Relaxed structures from a DFT study of interstitial H in amorphous In-Ga oxide (In:Ga = 1:2)

They can include metastable forms and reference structures, such as a clean host or a free molecule. Learned potentials proposed many of the starting structures, and made any amorphous part.

A periodic cell (Ga48HIn24O108, charge -1), relaxed in r2SCAN:
181
Lattice="13.1128 0 0 0 13.1128 0 0 0 13.1128" pbc="T T T"
O 7.61 11.774 0.047
O 12.486 12.646 0.038
O 5.307 3.98 0.138
Ga 1.926 6.87 0.168
Ga 6.118 8.58 0.156
O 1.953 11.021 0.338
In 11.707 10.732 0.431
In 12.779 4.058 0.477
In 6.984 5.138 0.502
O 3.163 5.588 0.538
O 11.318 7.295 0.545
O 8.063 3.263 0.64
O 10.684 4.223 0.594
Ga 1.159 12.684 0.686
O 2.957 2.604 0.934
In 9.332 7.749 0.995
In 11.278 1.018 1.128
O 7.661 8.968 1.064
O 5.84 0.622 1.21
O 4.636 8.766 1.201
In 3.95 10.899 1.338
O 1.038 7.796 1.465
O 10.161 9.811 1.499
Ga 4.175 1.357 1.564
O 12.976 2.18 1.564
In 8.427 10.993 1.783
Ga 9.342 3.793 1.886
Ga 12.505 7.051 1.898
O 3.222 12.923 1.864
In 3.945 4.255 2.011
O 12.914 5.291 2.137
O 8.273 5.317 2.25
O 5.51 5.834 2.336
O 12.639 10.321 2.408
O 10.838 12.544 2.417
O 10.116 2.273 2.508
O 0.61 12.884 2.506
Ga 4.713 7.564 2.644
O 5.787 11.238 2.559
O 8.258 12.928 2.612
Ga 6.469 13.01 2.792
O 4.644 2.49 3.005
O 10.01 7.654 2.987
O 2.813 10.443 3.03
In 1.357 9.053 3.079
Ga 11.044 9.284 3.139
Ga 0.188 1.552 3.357
O 3.09 7.417 3.44
O 2.416 4.132 3.512
O 12.502 8.044 3.514
Ga 12.264 11.857 3.501
Ga 0.675 4.659 3.57
Ga 6.827 5.341 3.65
O 8.165 10.162 3.744
O 5.93 8.351 3.796
In 2.32 12.391 3.762
In 9.791 0.747 3.907
Ga 6.316 10.131 3.941
O 12.776 3.207 4.12
O 7.086 3.557 4.073
O 1.835 1.336 4.293
Ga 9.589 6.599 4.42
O 6.015 0.505 4.469
O 12.049 0.515 4.466
O 10.847 10.596 4.457
Ga 5.74 2.353 4.612
O 10.021 4.806 4.63
O 7.788 6.543 4.69
Ga 2.685 2.844 4.865
O 0.471 5.856 4.876
O 0.446 11.506 4.962
O 5.397 5.817 5.069
Ga 9.115 11.007 5.051
Ga 11.347 3.591 5.224
Ga 3.043 7.439 5.281
O 1.543 8.609 5.283
O 8.689 12.757 5.316
O 10.058 2.277 5.478
Ga 6.244 7.454 5.466
O 3.051 11.724 5.531
O 4.349 3.193 5.583
In 12.681 7.575 5.599
O 6.158 10.78 5.625
In 8.438 3.521 5.713
O 10.517 7.532 5.729
O 4.537 8.246 6.053
Ga 7.073 0.143 6.272
O 6.862 2.063 6.326
Ga 4.354 4.947 6.312
O 2.778 5.912 6.271
Ga 4.621 11.414 6.348
O 1.727 3.459 6.368
In 12.844 12.925 6.367
Ga 0.949 5.137 6.53
In 1.617 10.331 6.451
O 12.217 4.246 6.698
O 9.144 10.232 6.751
O 7.186 7.91 7.001
Ga 10.488 8.925 6.957
O 7.546 4.698 7.118
O 12.303 9.052 7.096
O 5.363 12.849 7.199
O 0.162 6.575 7.404
O 2.917 1.17 7.62
O 3.599 10.347 7.584
O 11.063 12.853 7.558
O 0.02 1.429 7.663
Ga 1.609 2.333 7.85
Ga 4.7 8.776 7.818
O 7.942 12.606 7.828
Ga 7.744 9.489 7.923
O 0.924 11.692 7.883
O 4.885 4.679 8.028
In 8.355 6.358 8.012
In 6.344 3.218 8.175
O 9.445 8.153 8.332
Ga 9.598 11.882 8.409
Ga 4.255 0.444 8.494
Ga 11.747 4.481 8.466
O 1.581 9.054 8.512
O 6.036 9.851 8.5
O 9.91 5.033 8.596
Ga 11.633 1.075 8.739
O 4.395 7.265 8.742
Ga 0.096 7.935 8.662
O 8.116 2.37 8.825
O 10.934 10.598 8.986
O 11.032 2.725 9.078
O 1.811 3.542 9.243
Ga 2.524 10.659 9.2
O 5.479 1.554 9.334
Ga 9.384 3.458 9.432
O 8.545 10.366 9.416
In 12.75 11.323 9.487
In 7.481 0.526 9.605
Ga 5.329 5.748 9.564
O 7.11 6.573 9.745
H 2.611 3.403 9.802
Ga 10.143 9.09 9.83
O 3.663 12.271 9.792
O 11.825 8.284 9.896
O 9.501 13.075 9.935
O 0.915 6.841 10.074
In 2.849 7.622 10.131
O 12.175 0.097 10.247
O 3.649 9.572 10.219
O 6.009 4.042 10.331
In 0.31 4.761 10.409
In 5.387 10.548 10.424
O 1.31 10.946 10.632
O 6.67 12.1 10.789
O 4.004 5.997 10.868
Ga 5.345 2.469 11.084
O 9.179 3.67 11.239
O 11.431 5.581 11.186
O 3.475 3.21 11.3
Ga 7.642 7.388 11.319
O 9.184 8.556 11.364
Ga 10.691 12.951 11.352
In 8.3 10.667 11.532
O 7.143 1.461 11.632
O 6.59 9.221 11.568
Ga 3.473 12.725 11.629
In 12.333 7.403 11.738
O 4.707 0.947 11.989
O 0.634 3.224 11.965
O 10.32 11.255 11.981
O 2.344 8.253 12.142
Ga 4.059 4.801 12.187
Ga 10.053 5.029 12.159
Ga 1.421 9.851 12.152
O 1.999 0.495 12.34
Ga 8.61 2.276 12.341
Ga 2.202 2.361 12.382
O 12.772 9.4 12.361
O 10.109 1.178 12.522
O 4.619 11.503 12.496
O 0.541 5.871 12.573
O 8.713 6.223 12.62
O 6.282 6.862 12.592
Ga 6.248 12.972 12.572

A periodic cell (Ga48HIn24O108, charge -1), relaxed in HSE06:
181
Lattice="13.1128 0 0 0 13.1128 0 0 0 13.1128" pbc="T T T"
O 7.599 11.744 0.035
O 12.446 12.638 0.024
O 5.305 4.016 0.179
Ga 1.919 6.874 0.178
Ga 6.128 8.581 0.167
O 1.968 11.058 0.293
In 11.685 10.719 0.421
In 12.767 4.077 0.474
In 6.986 5.152 0.509
O 3.138 5.572 0.532
O 8.066 3.285 0.601
O 10.682 4.236 0.597
O 11.323 7.326 0.556
Ga 1.108 12.677 0.647
O 2.979 2.594 0.941
In 9.342 7.749 1.008
In 11.257 1.028 1.123
O 7.671 8.948 1.074
O 5.859 0.627 1.205
O 4.656 8.778 1.217
In 3.955 10.915 1.349
O 1.051 7.795 1.486
O 10.15 9.822 1.506
Ga 4.198 1.361 1.589
O 12.94 2.193 1.559
In 8.398 10.969 1.776
Ga 9.327 3.789 1.866
Ga 12.511 7.064 1.903
O 3.3 12.916 1.932
In 3.944 4.262 2.011
O 12.924 5.304 2.128
O 8.254 5.3 2.248
O 5.491 5.849 2.36
O 12.625 10.33 2.389
O 10.853 12.578 2.424
O 10.074 2.263 2.49
O 0.627 12.901 2.469
O 5.798 11.233 2.567
O 8.264 12.893 2.609
Ga 4.714 7.58 2.663
Ga 6.479 13.005 2.786
O 4.662 2.516 3.002
O 10.025 7.651 2.985
O 2.773 10.454 2.992
In 1.357 9.048 3.094
Ga 11.046 9.297 3.136
Ga 0.186 1.562 3.344
O 2.408 4.135 3.505
O 3.097 7.444 3.464
O 12.509 8.062 3.518
Ga 12.277 11.869 3.478
Ga 0.67 4.669 3.567
Ga 6.815 5.35 3.657
O 8.164 10.164 3.748
O 5.919 8.361 3.825
In 2.312 12.395 3.756
In 9.788 0.741 3.894
Ga 6.322 10.134 3.953
O 12.769 3.22 4.11
O 7.077 3.572 4.092
O 1.834 1.347 4.272
Ga 9.586 6.598 4.416
O 10.845 10.608 4.445
O 6.041 0.524 4.458
O 12.061 0.526 4.455
Ga 5.736 2.361 4.612
O 10.014 4.81 4.639
O 7.786 6.556 4.674
Ga 2.67 2.854 4.861
O 0.464 5.86 4.876
O 0.45 11.525 4.932
Ga 9.119 11.008 5.048
O 5.413 5.815 5.093
Ga 11.342 3.596 5.219
Ga 3.04 7.448 5.3
O 1.542 8.623 5.296
O 8.691 12.757 5.306
O 10.05 2.284 5.449
Ga 6.247 7.452 5.482
O 3.057 11.692 5.506
O 4.336 3.193 5.576
In 12.685 7.581 5.604
O 6.149 10.775 5.631
In 8.439 3.523 5.698
O 10.527 7.524 5.712
O 4.536 8.232 6.083
Ga 7.08 0.154 6.272
O 6.863 2.07 6.331
Ga 4.352 4.943 6.312
O 2.779 5.904 6.26
Ga 4.618 11.413 6.347
In 12.811 12.923 6.346
O 1.722 3.459 6.375
In 1.617 10.352 6.446
Ga 0.943 5.138 6.525
O 12.208 4.253 6.695
O 9.139 10.211 6.737
Ga 10.472 8.9 6.943
O 7.199 7.895 7.012
O 7.596 4.678 7.139
O 12.278 9.033 7.099
O 5.357 12.849 7.19
O 0.177 6.581 7.399
O 0.014 1.425 7.643
O 3.602 10.355 7.597
O 11.051 12.853 7.562
O 2.908 1.158 7.658
Ga 4.69 8.77 7.84
O 0.855 11.718 7.812
O 7.948 12.617 7.826
Ga 1.601 2.322 7.851
Ga 7.743 9.483 7.919
O 4.923 4.682 8.015
In 8.357 6.349 8.037
In 6.36 3.211 8.172
O 9.451 8.141 8.331
Ga 9.598 11.88 8.424
Ga 4.255 0.423 8.5
Ga 11.745 4.474 8.464
O 1.56 9.096 8.48
O 6.037 9.824 8.519
O 9.916 5.039 8.621
Ga 11.641 1.075 8.727
Ga 0.11 7.936 8.66
O 4.386 7.255 8.761
O 8.107 2.366 8.854
O 11.023 2.718 9.05
O 10.939 10.604 9.015
Ga 2.546 10.62 9.219
O 5.484 1.539 9.318
O 1.799 3.512 9.26
Ga 9.387 3.454 9.425
O 8.548 10.365 9.397
In 12.759 11.34 9.444
In 7.482 0.515 9.605
Ga 5.337 5.733 9.568
H 2.597 3.373 9.811
O 7.114 6.56 9.76
Ga 10.16 9.08 9.817
O 3.659 12.252 9.807
O 11.839 8.268 9.901
O 9.487 13.055 9.951
O 0.949 6.842 10.058
O 12.164 0.09 10.233
In 2.873 7.592 10.173
O 3.667 9.541 10.226
O 5.998 4.021 10.325
In 0.304 4.773 10.401
In 5.395 10.533 10.435
O 1.297 10.924 10.602
O 6.666 12.088 10.781
O 4.034 5.986 10.888
Ga 5.338 2.443 11.053
O 9.197 3.664 11.231
O 11.435 5.587 11.211
O 3.486 3.199 11.313
Ga 7.648 7.394 11.325
O 9.179 8.565 11.338
Ga 10.692 12.943 11.353
In 8.306 10.67 11.511
O 7.145 1.445 11.626
O 6.597 9.221 11.58
Ga 3.474 12.718 11.644
In 12.322 7.407 11.747
O 4.716 0.932 11.973
O 0.658 3.264 11.988
O 10.306 11.256 11.988
Ga 1.413 9.856 12.146
Ga 4.061 4.785 12.199
Ga 10.047 5.027 12.158
O 2.337 8.258 12.153
Ga 8.608 2.273 12.32
O 2.004 0.504 12.356
Ga 2.208 2.369 12.4
O 12.775 9.399 12.373
O 10.107 1.178 12.515
O 4.621 11.502 12.507
O 0.527 5.903 12.576
O 8.725 6.235 12.628
O 6.303 6.87 12.604
Ga 6.252 12.963 12.571

A periodic cell (Ga48In24O108), relaxed in r2SCAN:
180
Lattice="13.1128 0 0 0 13.1128 0 0 0 13.1128" pbc="T T T"
O 12.503 12.607 0.009
Ga 6.13 8.537 0.124
O 7.593 11.745 0.053
O 5.34 4.008 0.196
Ga 1.994 6.909 0.222
In 7.073 5.098 0.432
In 11.674 10.723 0.406
O 1.975 11.003 0.356
O 11.354 7.226 0.495
O 8.135 3.244 0.602
In 12.851 3.984 0.578
O 10.77 4.215 0.551
O 3.219 5.626 0.57
Ga 1.157 12.658 0.669
In 9.361 7.706 0.945
O 2.988 2.605 0.974
O 7.671 8.903 1.048
In 11.288 0.978 1.079
O 5.857 0.65 1.195
O 4.654 8.744 1.18
In 3.977 10.89 1.335
O 13.017 2.092 1.534
O 1.048 7.824 1.472
O 10.145 9.783 1.475
Ga 4.193 1.358 1.613
Ga 9.406 3.797 1.843
In 8.359 10.91 1.792
Ga 12.523 7.046 1.887
O 3.285 12.903 1.91
In 4.003 4.274 2.028
O 8.312 5.317 2.189
O 12.963 5.298 2.169
O 5.532 5.875 2.349
O 12.633 10.282 2.382
O 10.856 12.512 2.369
O 10.167 2.264 2.467
O 0.645 12.839 2.497
O 5.814 11.233 2.557
O 8.274 12.882 2.586
Ga 4.728 7.59 2.667
Ga 6.488 13.014 2.765
O 10.049 7.626 2.94
O 4.646 2.499 3.047
In 1.37 9.04 3.117
Ga 11.056 9.267 3.115
O 2.851 10.413 3.054
Ga 0.225 1.513 3.337
O 2.474 4.153 3.543
O 3.101 7.406 3.463
O 12.514 8.014 3.523
Ga 12.274 11.83 3.455
Ga 0.74 4.685 3.605
Ga 6.851 5.347 3.604
In 9.787 0.709 3.846
O 5.909 8.406 3.84
O 8.124 10.146 3.793
In 2.342 12.365 3.757
O 12.826 3.2 4.03
O 7.086 3.567 4.046
Ga 6.276 10.19 4.017
O 1.864 1.323 4.287
O 6.034 0.517 4.446
O 12.059 0.494 4.414
Ga 9.591 6.592 4.375
O 10.838 10.571 4.436
O 10.017 4.785 4.499
Ga 5.75 2.364 4.626
O 7.791 6.547 4.647
Ga 2.707 2.836 4.861
O 0.582 5.863 4.931
O 0.402 11.436 4.943
Ga 11.33 3.544 5.04
Ga 9.126 11.011 5.042
O 5.404 5.8 5.087
Ga 3.048 7.404 5.306
O 1.535 8.559 5.319
O 8.694 12.756 5.301
O 10.063 2.248 5.391
Ga 6.25 7.439 5.464
O 4.353 3.157 5.643
In 12.652 7.502 5.605
O 2.949 11.775 5.594
In 8.454 3.49 5.654
O 10.489 7.506 5.728
O 6.1 10.988 5.651
O 4.543 8.236 6.062
Ga 7.014 0.104 6.209
O 6.881 2.06 6.306
Ga 4.372 4.934 6.336
In 12.767 12.842 6.313
O 1.759 3.411 6.403
O 2.794 5.907 6.371
Ga 4.526 11.498 6.419
O 12.196 4.205 6.5
In 1.569 10.287 6.457
Ga 0.984 5.105 6.604
O 9.159 10.252 6.763
Ga 10.503 8.93 6.943
O 7.234 7.909 6.972
O 7.688 4.673 7.126
O 12.327 9.008 7.078
O 5.104 13.053 7.176
O 13.099 6.442 7.478
O 10.978 12.799 7.47
O 13.038 1.342 7.573
O 3.561 10.323 7.583
Ga 4.695 8.78 7.815
O 7.824 12.57 7.794
Ga 1.326 2.453 7.943
Ga 7.743 9.47 7.928
O 0.935 11.647 7.904
O 4.981 4.702 8.028
In 8.443 6.362 7.973
In 6.406 3.223 8.158
Ga 11.77 4.312 8.235
O 9.478 8.157 8.331
Ga 9.536 11.829 8.335
O 6.032 9.867 8.469
Ga 4.118 0.597 8.587
O 10.07 5.048 8.602
O 1.586 8.972 8.561
Ga 11.536 0.996 8.68
O 2.707 1.669 8.713
Ga 0.086 7.878 8.657
O 8.175 2.377 8.805
O 0.492 3.984 8.792
O 4.433 7.269 8.752
O 11.09 2.717 9.036
O 10.95 10.574 8.953
Ga 2.516 10.662 9.202
O 5.527 1.585 9.317
Ga 9.439 3.472 9.398
O 8.549 10.368 9.4
In 12.751 11.303 9.509
In 7.473 0.532 9.577
Ga 5.377 5.762 9.577
O 7.183 6.563 9.702
O 9.535 0.002 9.809
Ga 10.173 9.099 9.83
O 3.68 12.256 9.783
O 11.837 8.234 9.904
O 0.955 6.772 10.08
In 2.878 7.641 10.124
O 12.162 0.086 10.197
O 3.656 9.585 10.218
O 6.047 4.072 10.367
In 5.394 10.564 10.408
O 1.313 10.939 10.643
In 0.613 4.797 10.716
O 6.699 12.095 10.779
O 4.053 6.04 10.893
Ga 5.283 2.506 11.016
O 11.654 5.418 11.053
O 9.264 3.653 11.202
O 3.472 3.3 11.328
Ga 7.714 7.359 11.281
Ga 10.665 12.934 11.28
O 9.21 8.566 11.355
O 6.589 9.201 11.542
In 8.282 10.648 11.535
O 7.18 1.436 11.61
Ga 3.488 12.726 11.61
In 12.388 7.378 11.725
O 4.709 0.976 11.94
O 10.314 11.243 11.915
O 0.707 3.173 12.029
Ga 10.213 4.988 12.072
O 2.323 8.248 12.126
Ga 4.123 4.842 12.216
Ga 1.416 9.854 12.167
Ga 8.643 2.26 12.29
O 12.766 9.388 12.349
O 2.034 0.481 12.369
Ga 2.315 2.329 12.397
O 10.135 1.155 12.468
O 8.846 6.177 12.514
O 4.639 11.527 12.494
O 0.607 5.864 12.65
O 6.383 6.827 12.559
Ga 6.265 12.993 12.555
